Relaxed structures: Pnma CaH2(001) on Fd-3m C(110)

3 cells of CaH2(001) on 7 of C(110), with [010] along [001]; the film is strained by +0.4% and −0.2% in the plane and +0.0% along its normal. The learned potential PET-MAD placed the film on the substrate, for up to three pairs of terminations. DFT then relaxed up to 6 Å on each side of the interface, with the rest of the substrate held and the rest of the film rigid, and the same atoms of each slab alone.

The strained slab of Pnma CaH2(001) alone (36 Ca and 72 H atoms), relaxed in r2SCAN+rVV10:
108
Lattice="0 3.5588 0 -17.6152 0 0 0 0 32" pbc="T T F"
H -17.252 2.42 6.532
H -11.381 2.42 6.531
H -5.509 2.42 6.533
Ca -15.989 0.641 7.013
H -13.757 0.641 6.967
Ca -10.118 0.64 7.014
H -7.887 0.64 6.969
Ca -4.246 0.641 7.013
H -2.015 0.641 6.968
H -15.312 2.42 8.127
H -9.44 2.42 8.127
H -3.568 2.42 8.127
Ca -13.078 2.421 8.245
Ca -7.206 2.42 8.245
Ca -1.334 2.42 8.245
H -17.314 0.641 8.843
H -11.443 0.641 8.844
H -5.57 0.641 8.842
H -14.374 0.642 9.734
H -8.503 0.641 9.733
H -2.63 0.642 9.733
Ca -16.034 2.421 10.231
Ca -10.163 2.421 10.231
Ca -4.29 2.421 10.231
H -12.434 2.423 10.432
H -6.562 2.423 10.432
H -0.69 2.423 10.432
H -16.598 0.642 11.435
H -10.727 0.642 11.435
H -4.855 0.642 11.435
Ca -12.977 0.644 11.676
Ca -7.105 0.644 11.676
Ca -1.233 0.644 11.676
H -14.656 2.419 12.108
H -8.784 2.419 12.108
H -2.912 2.419 12.108
H -17.596 2.422 13.108
H -11.724 2.422 13.108
H -5.853 2.422 13.108
Ca -15.914 0.647 13.544
Ca -10.042 0.647 13.544
Ca -4.17 0.647 13.544
H -13.656 0.636 13.813
H -7.785 0.636 13.813
H -1.913 0.636 13.813
H -15.353 2.429 14.788
H -9.482 2.429 14.788
H -3.61 2.429 14.788
Ca -13.098 2.419 15.058
Ca -7.226 2.419 15.058
Ca -1.355 2.419 15.058
H -17.289 0.646 15.497
H -11.417 0.646 15.497
H -5.546 0.646 15.497
H -14.352 0.646 16.491
H -8.48 0.646 16.491
H -2.609 0.646 16.491
Ca -16.033 2.42 16.927
Ca -10.161 2.42 16.927
Ca -4.289 2.42 16.927
H -12.417 2.425 17.195
H -6.545 2.425 17.195
H -0.673 2.425 17.195
H -16.594 0.641 18.172
H -10.722 0.641 18.172
H -4.85 0.641 18.172
Ca -12.977 0.644 18.441
Ca -7.105 0.644 18.441
Ca -1.233 0.644 18.441
H -14.656 2.419 18.874
H -8.784 2.419 18.874
H -2.912 2.419 18.874
H -17.596 2.422 19.873
H -11.724 2.422 19.873
H -5.853 2.422 19.873
Ca -15.914 0.647 20.309
Ca -10.042 0.647 20.309
Ca -4.17 0.647 20.309
H -13.656 0.636 20.578
H -7.785 0.636 20.578
H -1.913 0.636 20.578
H -15.362 2.425 21.529
H -9.49 2.425 21.529
H -3.619 2.425 21.529
Ca -13.093 2.419 21.768
Ca -7.221 2.419 21.768
Ca -1.35 2.419 21.768
H -17.306 0.643 22.23
H -11.434 0.643 22.23
H -5.562 0.643 22.23
H -14.379 0.643 23.133
H -8.507 0.643 23.133
H -2.635 0.643 23.133
Ca -16.001 2.42 23.738
Ca -10.129 2.42 23.738
Ca -4.257 2.42 23.738
H -12.359 2.421 23.848
H -6.487 2.421 23.848
H -0.615 2.421 23.848
H -16.682 0.641 25.006
Ca -13.049 0.641 24.976
H -10.81 0.641 25.006
Ca -7.177 0.641 24.976
H -4.939 0.641 25.006
Ca -1.305 0.641 24.976
H -14.292 2.418 25.453
H -8.42 2.418 25.453
H -2.548 2.418 25.453
